Relaxed surfaces of MnNi2 (I41/amd)

Miller indices refer to the conventional cell with roughly a = 3.6 Å, c = 21.9 Å. A slab's termination, or an adsorbate's site, needn't be the most stable one. Unless it was free, the lattice is the bulk crystal's, which may come from another functional.

A (001) slab with N added as an adsorbate (Mn8NNi16, net moment 36.6 μB), relaxed in RPBE with the first 16 atoms held:
25
Lattice="3.6043 3.6043 0 -3.6043 3.6043 0 0 0 23.5145" pbc="T T F"
Mn -1.802 4.505 5.87
Mn 1.802 4.505 5.87
Ni 0 2.703 6.029
Ni 0 6.308 6.029
Ni 0 0.901 7.722
Ni -1.802 2.703 7.728
Ni 1.802 2.703 7.728
Ni 0 4.505 7.722
Mn -1.802 4.505 9.496
Mn 1.802 4.505 9.496
Ni 0 2.703 9.568
Ni 0 6.308 9.568
Ni -1.802 2.703 11.447
Ni 1.802 2.703 11.447
Mn 0 0.901 11.518
Mn 0 4.505 11.518
Ni 0 2.703 13.273
Ni -1.802 4.505 13.26
Ni 1.802 4.505 13.334
Ni 0 6.308 13.273
Ni -1.802 2.733 15.011
Ni 1.802 2.674 15.011
Mn -0.098 0.901 15.185
Mn 0.098 4.505 15.185
N -1.802 4.505 15.563
